Relaxed point defects in Na2CuP (Cmcm)

Each is one defect in a periodic cell, named by the atoms that it adds and removes. Nearby atoms may have rearranged, and its site needn't be the most stable one. Unless it was free, the lattice is the bulk crystal's, which may come from another functional.

One Cu vacancy (Cu15Na32P16, net moment 0.9 μB), relaxed in r2SCAN:
63
Lattice="8.6323 -6.9281 0 -8.6323 -6.9281 0 0 6.9281 -10.3718" pbc="T T T"
Na -1.492 -2.496 -9.073
Na 1.492 -2.496 -9.073
P -4.331 -1.659 -9.078
P 4.331 -1.659 -9.078
Na -5.837 0.992 -9.056
Na -2.835 0.998 -9.082
Na 2.835 0.998 -9.082
Na 5.837 0.992 -9.056
P 0 1.811 -9.084
Na -1.465 4.515 -9.121
Na 1.465 4.515 -9.121
P 0 -5.12 -9.023
Cu -4.327 -3.461 -7.78
Cu 4.327 -3.461 -7.78
Cu 0 0.009 -7.788
Cu 0 -6.861 -7.724
P 0 -8.725 -6.499
P -4.321 -5.265 -6.481
P 4.321 -5.265 -6.481
Na -1.493 -4.446 -6.477
Na 1.493 -4.446 -6.477
P 0 -1.789 -6.491
Na -5.813 -0.992 -6.48
Na -2.831 -0.986 -6.488
Na 2.831 -0.986 -6.488
Na 5.813 -0.992 -6.48
Na -1.493 2.493 -6.501
Na 1.493 2.493 -6.501
Cu 0 -6.953 -5.161
Cu -4.321 -3.464 -5.186
Cu 4.321 -3.464 -5.186
Cu 0 0.025 -5.21
Na -1.493 -9.421 -3.871
Na 1.493 -9.421 -3.871
Na -5.813 -5.936 -3.892
Na -2.831 -5.942 -3.884
Na 2.831 -5.942 -3.884
Na 5.813 -5.936 -3.892
P 0 -5.139 -3.881
Na -1.493 -2.482 -3.895
Na 1.493 -2.482 -3.895
P -4.321 -1.663 -3.891
P 4.321 -1.663 -3.891
P 0 1.797 -3.873
Cu 0 -6.937 -2.584
Cu -4.327 -3.467 -2.592
Cu 4.327 -3.467 -2.592
Cu 0 -0.067 -2.648
Na -1.465 -11.444 -1.251
Na 1.465 -11.444 -1.251
P 0 -8.739 -1.288
Na -5.837 -7.92 -1.316
Na -2.835 -7.927 -1.29
Na 2.835 -7.927 -1.29
Na 5.837 -7.92 -1.316
P -4.331 -5.269 -1.294
P 4.331 -5.269 -1.294
Na -1.492 -4.432 -1.299
Na 1.492 -4.432 -1.299
P 0 -1.808 -1.349
Cu 0 -6.928 0
Cu -4.316 -3.464 0
Cu 4.316 -3.464 0
